Relaxed surfaces of Hf4AlP (P4/mcc)

Miller indices refer to the conventional cell with roughly a = 6.6 Å, c = 5.2 Å. A slab's termination, or an adsorbate's site, needn't be the most stable one. Unless it was free, the lattice is the bulk crystal's, which may come from another functional.

A (001) slab (8 Al, 32 Hf and 8 P atoms), relaxed in r2SCAN:
48
Lattice="6.5528 0 0 0 13.1057 0 0 0 25.5231" pbc="T T F"
Al 0.026 0.073 7.432
P 3.299 9.771 7.781
Hf 5.456 10.886 8.838
Hf 2.274 11.98 8.82
Hf 4.284 1.063 8.901
Hf 1.028 2.294 8.943
Hf 5.47 4.274 8.909
Hf 2.273 5.482 8.948
Hf 4.259 7.59 8.919
Hf 1.103 8.839 8.911
P 3.279 3.261 9.902
Al 0.002 0 10.135
Al 6.551 6.55 10.08
P 3.288 9.833 10.058
Hf 2.305 1.099 11.39
Hf 5.456 2.311 11.39
Hf 1.085 4.241 11.397
Hf 4.249 5.454 11.389
Hf 2.309 7.623 11.374
Hf 5.476 8.87 11.355
Hf 1.085 10.802 11.374
Hf 4.234 12.033 11.372
Al 0.002 0.005 12.766
P 3.279 3.276 12.772
Al 6.551 6.558 12.757
P 3.274 9.829 12.751
Hf 4.243 1.071 14.149
Hf 5.468 4.249 14.149
Hf 4.248 7.651 14.133
Hf 1.097 8.864 14.133
Hf 5.468 10.794 14.127
Hf 2.304 12.007 14.134
Hf 1.077 2.317 14.169
Hf 2.318 5.48 14.151
Al 6.551 6.553 15.388
Al 0.002 13.103 15.443
P 3.265 3.28 15.465
P 3.274 9.814 15.621
Hf 2.294 1.038 16.604
Hf 5.449 2.287 16.612
Hf 2.269 7.616 16.622
Hf 5.525 8.846 16.58
Hf 1.083 10.827 16.614
Hf 4.28 12.035 16.575
Hf 1.097 4.333 16.685
Hf 4.279 5.427 16.703
P 3.253 3.218 17.742
Al 6.527 6.626 18.092

A (001) slab (4 Al, 16 Hf and 4 P atoms), relaxed in r2SCAN with the first 12 atoms held:
24
Lattice="6.5528 0 0 0 6.5528 0 0 0 24.2077" pbc="T T F"
Hf 4.245 1.07 10.131
Hf 1.07 2.308 10.131
Hf 5.483 4.245 10.131
Hf 2.308 5.483 10.131
Al 0 0 11.446
P 3.276 3.276 11.446
Hf 2.308 1.07 12.762
Hf 5.483 2.308 12.762
Hf 1.07 4.245 12.762
Hf 4.245 5.483 12.762
Al 0 0 14.077
P 3.276 3.276 14.077
Hf 2.268 1.049 7.638
Hf 5.504 2.268 7.638
Hf 1.049 4.285 7.638
Hf 4.285 5.504 7.638
P 3.276 3.276 8.616
Al 0 0 8.811
Hf 4.274 1.113 15.322
Hf 1.113 2.278 15.322
Hf 5.44 4.274 15.322
Hf 2.278 5.44 15.322
P 3.276 3.276 16.386
Al 0 0 16.708

A (101) slab (6 Al, 24 Hf and 6 P atoms), relaxed in r2SCAN:
36
Lattice="6.5528 0 0 0 8.4038 0 0 0 26.0954" pbc="T T F"
Hf 0.876 6.877 7.63
Al 0.037 4.106 7.713
P 3.153 8.145 7.725
Hf 4.158 2.37 7.753
Hf 4.25 5.801 8.3
Hf 1.092 1.518 8.515
Hf 5.411 8.355 9.489
Hf 2.31 4.073 9.616
Al 6.54 5.729 9.942
P 3.266 1.549 10.071
Hf 5.489 3.1 10.325
Hf 2.289 7.412 10.296
Hf 4.255 5.748 11.647
Hf 1.075 1.646 11.652
Al 6.542 7.429 11.996
P 3.283 3.237 12.057
Hf 4.251 0.675 12.414
Hf 1.064 4.805 12.435
Hf 5.489 3.262 13.661
Hf 2.302 7.393 13.681
P 3.27 4.831 14.038
Al 0.011 0.638 14.1
Hf 2.298 2.32 14.449
Hf 5.478 6.421 14.444
Hf 4.264 0.656 15.799
Hf 1.063 4.967 15.771
P 3.287 6.518 16.024
Al 0.013 2.339 16.154
Hf 4.243 3.995 16.479
Hf 1.142 8.116 16.606
Hf 5.46 6.549 17.58
Hf 2.303 2.266 17.795
Hf 2.395 5.697 18.342
Al 6.516 3.961 18.383
P 3.4 8.326 18.37
Hf 5.677 1.19 18.466

A (211) slab (10 Al, 40 Hf and 10 P atoms), relaxed in r2SCAN:
60
Lattice="8.4038 0 0 1.8153 10.5008 0 0 0 26.5209" pbc="T T F"
Al 5.964 2.161 7.388
P 7.046 7.343 7.483
Hf 1.594 4.304 7.877
Hf 2.579 9.687 7.949
Hf 4.349 6.867 8.072
Hf 3.2 1.388 8.163
Hf 7.628 9.927 8.161
Hf 6.927 4.897 8.285
Hf 9.443 7.273 8.526
Al 4.317 3.984 8.609
Hf 8.524 1.999 8.657
P 5.148 9.275 8.851
P 1.695 0.367 10.141
Al 2.692 5.616 10.061
Hf 6.758 7.573 10.246
Hf 5.944 2.316 10.361
Hf 9.366 9.948 10.569
Hf 8.464 4.584 10.665
Hf 2.629 2.852 10.757
Hf 3.591 8.215 10.764
Hf 4.272 0.04 11.033
Hf 5.293 5.252 11.107
P 8.502 1.928 11.354
Al 9.389 7.195 11.354
P 6.84 3.561 12.633
Al 7.751 8.815 12.625
Hf 1.658 0.259 12.818
Hf 2.653 5.5 12.921
Hf 4.303 2.679 13.137
Hf 5.143 7.809 13.198
Hf 6.892 0.925 13.323
Hf 7.731 6.055 13.384
Hf 0.978 3.234 13.6
Hf 1.973 8.475 13.703
P 5.194 5.173 13.888
Al 6.099 10.42 13.896
Al 2.645 1.539 15.167
P 3.532 6.806 15.167
Hf 6.742 3.483 15.414
Hf 7.763 8.695 15.487
Hf 8.443 0.519 15.756
Hf 9.406 5.883 15.763
Hf 3.57 4.15 15.856
Hf 4.484 9.287 15.952
Hf 6.091 6.418 16.16
Hf 5.276 1.161 16.275
P 1.936 8.368 16.38
Al 0.938 3.118 16.46
P 8.702 9.96 17.67
Al 7.718 4.75 17.912
Hf 3.511 6.735 17.863
Hf 2.592 1.461 17.995
Hf 5.108 3.837 18.236
Hf 7.686 1.868 18.449
Hf 8.834 7.346 18.358
Hf 6.221 9.308 18.36
Hf 2.037 4.43 18.644
Hf 2.867 9.548 18.572
P 4.989 1.391 19.038
Al 6.071 6.573 19.133

A (112) slab (10 Al, 40 Hf and 10 P atoms), relaxed in r2SCAN:
60
Lattice="9.2671 0 0 0 10.6566 0 0 0 25.5746" pbc="T T F"
Hf 2.282 1.825 7.773
Hf 2.352 7.153 7.773
P 4.557 3.057 7.994
Al 9.175 3.252 7.989
P 0.077 8.386 7.994
Al 4.725 8.581 7.989
Hf 8.644 0.373 8.305
Hf 5.545 0.649 8.319
Hf 5.257 5.701 8.305
Hf 8.356 5.977 8.319
Hf 2.397 4.56 9.01
Hf 2.236 9.888 9.01
Hf 6.788 3.225 9.611
Hf 7.113 8.553 9.611
Hf 0.911 1.824 10.521
Hf 3.807 1.92 10.459
Al 9.215 4.502 10.493
Hf 0.827 7.248 10.459
Hf 3.723 7.152 10.521
Al 4.685 9.831 10.493
P 4.599 4.571 10.59
P 0.035 9.899 10.59
Hf 7.04 0.684 11.136
Hf 6.861 6.012 11.136
Hf 2.335 4.449 12.094
Hf 2.299 9.777 12.094
P 0.011 0.517 12.787
Al 4.699 0.517 12.787
Hf 8.381 3.106 12.818
Hf 5.52 3.256 12.757
P 4.623 5.845 12.787
Al 9.201 5.845 12.787
Hf 5.52 8.434 12.818
Hf 8.381 8.585 12.757
Hf 2.299 1.913 13.48
Hf 2.335 7.241 13.48
Hf 7.04 0.35 14.439
Hf 6.861 5.678 14.439
P 0.035 1.791 14.985
P 4.599 7.119 14.985
Al 4.685 1.86 15.082
Hf 0.827 4.442 15.115
Hf 3.723 4.538 15.053
Al 9.215 7.188 15.082
Hf 3.807 9.77 15.115
Hf 0.911 9.867 15.053
Hf 7.113 3.137 15.964
Hf 6.788 8.465 15.964
Hf 2.236 1.802 16.565
Hf 2.397 7.131 16.565
Hf 5.545 0.385 17.256
Hf 8.644 0.66 17.27
Hf 8.356 5.713 17.256
Hf 5.257 5.989 17.27
Al 4.725 3.11 17.586
P 0.077 3.305 17.581
Al 9.175 8.438 17.586
P 4.557 8.633 17.581
Hf 2.352 4.537 17.801
Hf 2.282 9.865 17.801

A (332) slab (16 Al, 64 Hf and 16 P atoms), relaxed in r2SCAN:
96
Lattice="9.2671 0 0 0 18.304 0 0 0 24.5011" pbc="T T F"
Al 9.244 7.872 7.397
Al 4.657 17.024 7.397
P 4.741 7.599 7.535
P 9.16 16.751 7.535
Hf 7.157 0.322 7.622
Hf 6.744 9.474 7.622
Hf 5.679 3.383 7.732
Hf 8.222 12.535 7.732
Hf 8.455 3.422 7.82
Hf 6.959 6.334 7.819
Hf 5.446 12.574 7.82
Hf 6.942 15.486 7.819
Al 4.55 1.002 8.742
Al 0.083 10.154 8.742
Hf 2.199 2.744 8.901
Hf 3.799 5.61 8.868
Hf 2.503 8.582 8.856
Hf 2.434 11.896 8.901
Hf 0.834 14.762 8.868
Hf 2.131 17.734 8.856
P 0.012 1.085 8.98
Hf 0.761 5.598 9.044
P 4.622 10.237 8.98
Hf 3.872 14.75 9.044
Hf 7.008 4.847 10.233
Hf 5.477 7.955 10.181
Hf 6.893 13.999 10.233
Hf 8.424 17.107 10.181
Hf 6.997 1.757 10.298
Al 4.595 3.3 10.271
Hf 8.372 7.851 10.268
Hf 6.904 10.909 10.298
Al 0.038 12.452 10.271
Hf 5.528 17.003 10.268
P 9.251 3.335 10.358
P 4.65 12.487 10.358
Hf 2.262 7.171 11.43
Hf 2.372 16.323 11.43
Hf 0.875 1.054 11.518
Hf 3.758 10.206 11.518
Hf 3.738 0.967 11.556
Al 4.629 5.601 11.595
P 9.256 5.616 11.647
Hf 0.895 10.119 11.556
Al 0.004 14.753 11.595
P 4.644 14.768 11.647
Hf 2.236 4.029 11.681
Hf 2.398 13.181 11.681
Hf 6.869 0.277 12.82
Hf 7.031 9.429 12.82
Hf 8.372 3.339 12.945
P 0.011 7.842 12.854
Al 4.638 7.857 12.906
Hf 5.529 12.491 12.945
P 4.623 16.994 12.854
Al 9.263 17.009 12.906
Hf 5.509 3.252 12.983
Hf 8.392 12.404 12.983
Hf 7.005 6.287 13.071
Hf 6.896 15.439 13.071
P 4.617 0.971 14.143
P 0.016 10.123 14.143
Al 9.229 1.006 14.23
Hf 2.363 2.549 14.203
Hf 0.895 5.607 14.233
Al 4.672 10.158 14.23
Hf 2.27 11.701 14.203
Hf 3.739 14.759 14.233
Hf 3.79 5.503 14.32
Hf 2.259 8.61 14.268
Hf 0.844 14.655 14.32
Hf 2.374 17.762 14.268
P 4.645 3.221 15.521
Hf 8.506 7.859 15.457
P 9.255 12.373 15.521
Hf 5.395 17.011 15.457
Hf 6.833 1.562 15.6
Hf 6.764 4.875 15.645
Hf 5.468 7.848 15.633
Hf 7.068 10.714 15.6
Hf 7.136 14.027 15.645
Hf 8.433 17 15.633
Al 9.184 3.303 15.759
Al 4.717 12.455 15.759
Hf 3.821 0.884 16.681
Hf 2.308 7.123 16.682
Hf 0.812 10.036 16.681
Hf 2.325 16.275 16.682
Hf 1.045 0.923 16.769
Hf 3.588 10.075 16.769
Hf 2.524 3.984 16.879
Hf 2.11 13.136 16.879
P 4.526 5.858 16.966
P 0.107 15.01 16.966
Al 0.023 5.586 17.104
Al 4.61 14.738 17.104

A (111) slab (6 Al, 24 Hf and 6 P atoms), relaxed in r2SCAN with the first 14 atoms held:
36
Lattice="8.4038 0 0 3.2942 7.7312 0 0 0 24.8293" pbc="T T F"
Hf 10.067 3.962 10.375
Hf 8.419 1.059 10.977
Hf 6.909 3.517 11.085
Hf 5.262 0.614 11.688
Al 2.639 1.744 11.901
P 8.488 5.61 11.901
Hf 5.944 6.619 12.113
Hf 11.032 6.242 12.716
Hf 4.297 3.889 12.824
Hf 9.385 3.512 13.427
Al 0.992 0.655 13.639
P 6.841 4.521 13.639
Hf 6.772 1.785 13.852
Hf 8.419 6.613 14.455
Hf 3.221 3.26 7.743
Hf 10.108 5.685 7.817
Al 5.95 3.955 8.187
P 0.149 0.195 8.285
Hf 8.543 2.832 8.276
Hf 5.89 1.009 8.686
Hf 2.586 0.746 9.233
Hf 7.647 6.008 9.379
Hf 4.238 5.714 9.766
Al 4.325 2.844 10.18
P 10.129 6.707 10.228
Hf 3.576 1.353 14.55
Hf 5.271 6.16 15.011
P 5.179 3.439 15.309
Al 11.045 7.237 15.548
Hf 2.65 4.325 15.728
Hf 7.684 4.186 16.108
Hf 0.901 1.761 16.207
Hf 5.896 1.392 16.798
Hf 6.879 7.296 17.087
P 3.254 2.082 17.204
Al 9.381 6.217 17.29

A (110) slab (6 Al, 24 Hf and 6 P atoms), relaxed in r2SCAN with the first 12 atoms held:
36
Lattice="5.2616 0 0 0 9.2671 0 0 0 27.5311" pbc="T T F"
Hf 0 2.389 12.134
Hf 2.631 6.878 12.134
Al 1.315 0 13.009
Al 3.946 0 13.009
P 1.315 4.634 13.009
P 3.946 4.634 13.009
Hf 2.631 2.389 13.884
Hf 0 6.878 13.884
Hf 0 3.758 15.254
Hf 2.631 5.509 15.254
Hf 0 0.875 15.398
Hf 2.631 8.392 15.398
Hf 2.631 2.14 7.785
Hf 0 7.127 7.785
Al 1.315 4.634 8.111
Al 3.946 4.634 8.111
P 1.315 0 8.505
P 3.946 0 8.505
Hf 0 2.243 9.273
Hf 2.631 7.025 9.273
Hf 2.631 0.876 10.668
Hf 2.631 3.764 10.654
Hf 0 5.503 10.654
Hf 0 8.391 10.668
Hf 2.631 2.239 16.827
Hf 0 7.028 16.827
P 1.315 0 17.62
P 3.946 0 17.62
Al 1.315 4.634 17.629
Al 3.946 4.634 17.629
Hf 0 2.233 18.671
Hf 2.631 7.034 18.671
Hf 2.631 0.811 19.77
Hf 0 8.456 19.77
Hf 2.631 3.686 19.888
Hf 0 5.581 19.888

A (102) slab (10 Al, 40 Hf and 10 P atoms), relaxed in r2SCAN:
60
Lattice="6.5528 0 0 0 14.1224 0 0 0 27.2069" pbc="T T F"
P 3.216 12.743 7.729
Hf 4.137 1.028 8.077
Hf 2.291 7.975 8.08
Al 0.034 2.503 8.533
Hf 5.608 6.87 8.541
Hf 1.003 13.955 8.526
Al 6.497 9.529 8.558
Hf 1.157 5.101 9.188
Hf 5.377 12.137 9.158
Hf 2.248 10.997 9.492
Hf 4.304 3.92 9.622
P 3.338 6.375 9.803
P 3.223 13.51 9.939
Hf 2.31 1.917 10.328
Hf 4.222 8.94 10.317
Hf 5.45 0.786 10.719
Hf 1.105 7.821 10.75
Al 6.531 10.433 11.117
Al 0.029 3.387 11.152
Hf 5.483 6.029 11.515
Hf 1.046 13.086 11.5
Hf 4.208 11.937 11.945
Hf 2.344 4.896 11.967
P 3.266 0.36 12.339
P 3.28 7.424 12.359
Hf 4.284 2.918 12.777
Hf 2.269 9.976 12.768
Hf 5.47 8.834 13.236
Hf 1.094 1.774 13.254
Al 0.036 4.413 13.613
Al 6.516 11.47 13.594
Hf 1.082 7.048 13.97
Hf 5.459 14.109 13.953
Hf 4.284 5.907 14.439
Hf 2.269 12.964 14.43
P 3.273 8.458 14.848
P 3.287 1.4 14.868
Hf 4.209 10.987 15.24
Hf 2.345 3.946 15.262
Hf 5.507 2.797 15.707
Hf 1.07 9.854 15.692
Al 0.022 5.449 16.09
Al 6.524 12.496 16.055
Hf 1.103 0.974 16.488
Hf 5.448 8.061 16.456
Hf 2.331 6.943 16.89
Hf 4.243 13.966 16.879
P 3.33 2.372 17.268
P 3.215 9.507 17.404
Hf 2.249 11.962 17.585
Hf 4.305 4.885 17.715
Hf 1.176 3.745 18.049
Hf 5.396 10.782 18.019
Al 0.056 6.354 18.649
Hf 5.55 1.927 18.681
Hf 0.945 9.013 18.666
Al 6.519 13.38 18.674
Hf 2.416 0.732 19.129
Hf 4.262 7.907 19.127
P 3.337 3.139 19.478

A (221) slab (10 Al, 40 Hf and 10 P atoms), relaxed in r2SCAN with the first 24 atoms held:
60
Lattice="9.2671 0 0 4.6336 11.4981 0 0 0 25.4084" pbc="T T F"
Hf 8.392 4.451 10.68
Hf 5.509 4.393 10.812
Hf 6.878 1.434 11.006
Al 4.634 11.375 11.276
P 9.267 11.375 11.276
Hf 11.512 9.819 11.547
Hf 10.142 6.859 11.741
Hf 3.758 6.801 11.872
Hf 2.389 3.841 12.066
P 4.634 2.285 12.337
Al 9.267 2.285 12.337
Hf 2.389 0.728 12.608
Hf 8.392 9.267 12.801
Hf 5.509 9.209 12.933
Hf 6.878 6.249 13.126
P 4.634 4.692 13.397
Al 9.267 4.692 13.397
Hf 6.878 3.136 13.668
Hf 5.509 0.176 13.861
Hf 8.392 0.118 13.993
Hf 11.656 8.657 14.186
P 4.634 7.1 14.457
Al 9.267 7.1 14.457
Hf 2.389 5.544 14.728
Hf 5.664 8.665 7.743
Hf 8.494 8.688 7.798
Al 4.657 4.131 7.91
Hf 7.152 5.739 7.941
P 9.16 3.85 8.085
Hf 6.938 2.634 8.451
Hf 12.93 11.09 8.697
Hf 10.096 11.1 8.793
Hf 11.459 8.254 8.917
Al 4.535 6.499 9.052
P 9.283 6.582 9.228
Hf 2.145 4.917 9.312
Hf 0.837 2.019 9.628
Hf 3.847 2.054 9.78
Hf 7.029 10.557 9.81
Al 4.607 8.957 10.246
P 9.254 8.999 10.286
Hf 6.998 7.451 10.443
Hf 10.118 2.546 15.04
Hf 3.738 2.565 14.97
Hf 6.891 11.084 15.232
P 4.68 9.453 15.48
Al 9.245 9.526 15.62
Hf 6.87 7.823 15.772
Hf 5.423 4.958 15.957
Hf 8.433 5.003 16.088
Hf 7.153 2.057 16.429
P 9.285 0.405 16.498
Al 4.727 0.439 16.727
Hf 11.777 10.269 16.728
Hf 3.827 7.288 16.928
Hf 10.313 7.326 17.001
Hf 2.335 4.391 17.287
Hf 2.132 1.486 17.638
P 9.356 3.204 17.639
Al 4.666 2.866 17.851

A (201) slab (8 Al, 32 Hf and 8 P atoms), relaxed in r2SCAN:
48
Lattice="6.5528 0 0 0 12.3966 0 0 0 25.1608" pbc="T T F"
Al 0.033 7.679 7.558
P 3.243 1.398 7.708
Hf 1.335 3.312 7.73
Hf 2.333 9.431 7.713
Hf 1.134 0.026 7.926
Hf 2.409 6.237 8.057
Hf 4.223 11.738 8.927
Al 6.5 10.015 8.965
Hf 5.537 2.224 9.148
Hf 5.545 5.505 9.058
P 3.342 3.935 9.208
Hf 4.276 8.296 9.431
Hf 2.311 1.615 10.283
Hf 1.083 7.698 10.335
Al 0.002 12.284 10.447
P 3.295 6.055 10.562
Hf 1.107 4.449 10.659
Hf 2.28 10.576 10.676
Hf 4.276 3.818 11.699
Hf 5.487 9.977 11.749
Al 6.53 2.119 11.857
P 3.273 8.308 11.908
Hf 4.248 0.411 12.04
Hf 5.499 6.692 12.043
Hf 2.305 6.06 13.121
Hf 1.053 12.176 13.117
Al 0.022 4.353 13.303
P 3.28 10.56 13.253
Hf 1.066 8.891 13.411
Hf 2.277 2.654 13.461
Hf 5.446 2.022 14.502
Hf 4.273 8.293 14.485
P 3.258 0.416 14.599
Al 6.551 6.584 14.714
Hf 5.469 11.17 14.826
Hf 4.242 4.856 14.878
Hf 2.277 10.573 15.73
P 3.211 2.536 15.953
Hf 1.016 4.248 16.013
Hf 1.007 0.966 16.103
Hf 2.33 7.13 16.234
Al 0.053 8.853 16.196
Hf 4.144 0.235 17.104
Hf 5.419 6.446 17.234
Hf 5.217 3.16 17.431
Hf 4.22 9.437 17.448
P 3.31 5.073 17.452
Al 6.52 11.189 17.603

A (310) slab (10 Al, 40 Hf and 10 P atoms), relaxed in r2SCAN:
60
Lattice="5.2616 0 0 0 20.7219 0 0 0 24.2004" pbc="T T F"
Hf 0 17.019 7.667
Al 1.309 2.176 7.81
Al 3.953 2.176 7.81
Hf 2.631 6.589 7.782
Hf 2.631 10.085 7.825
Hf 0 20.271 7.806
P 1.444 12.475 8.062
P 3.818 12.475 8.062
Hf 2.631 14.915 8.221
Hf 0 4.772 8.292
Hf 2.631 18.349 8.331
Hf 0 7.97 8.503
Hf 0 10.73 9.521
Hf 2.631 0.243 9.667
Hf 2.631 3.878 9.728
Hf 0 14.054 9.65
P 1.324 6.235 10.067
P 3.938 6.235 10.067
Al 1.314 16.564 10.078
Al 3.948 16.564 10.078
Hf 2.631 8.613 10.262
Hf 0 1.725 10.407
Hf 2.631 12.223 10.448
Hf 0 19.078 10.376
Hf 0 4.414 11.588
Hf 0 7.829 11.843
Hf 2.631 14.754 11.792
Hf 2.631 18.31 11.95
P 1.343 0 12.1
P 3.918 0 12.1
Al 1.295 10.361 12.1
Al 3.967 10.361 12.1
Hf 2.631 2.412 12.25
Hf 2.631 5.968 12.409
Hf 0 12.893 12.357
Hf 0 16.308 12.613
Hf 0 1.644 13.824
Hf 2.631 8.499 13.752
Hf 0 18.997 13.793
Hf 2.631 12.109 13.939
Al 1.314 4.158 14.122
Al 3.948 4.158 14.122
P 1.324 14.486 14.133
P 3.938 14.486 14.133
Hf 2.631 16.844 14.473
Hf 2.631 20.479 14.533
Hf 0 6.668 14.55
Hf 0 9.992 14.679
Hf 0 12.751 15.697
Hf 2.631 2.373 15.87
Hf 0 15.949 15.908
Hf 2.631 5.807 15.979
P 1.444 8.247 16.139
P 3.818 8.247 16.139
Hf 0 0.451 16.394
Hf 2.631 10.637 16.376
Hf 2.631 14.133 16.419
Al 1.309 18.546 16.39
Al 3.953 18.546 16.39
Hf 0 3.702 16.533
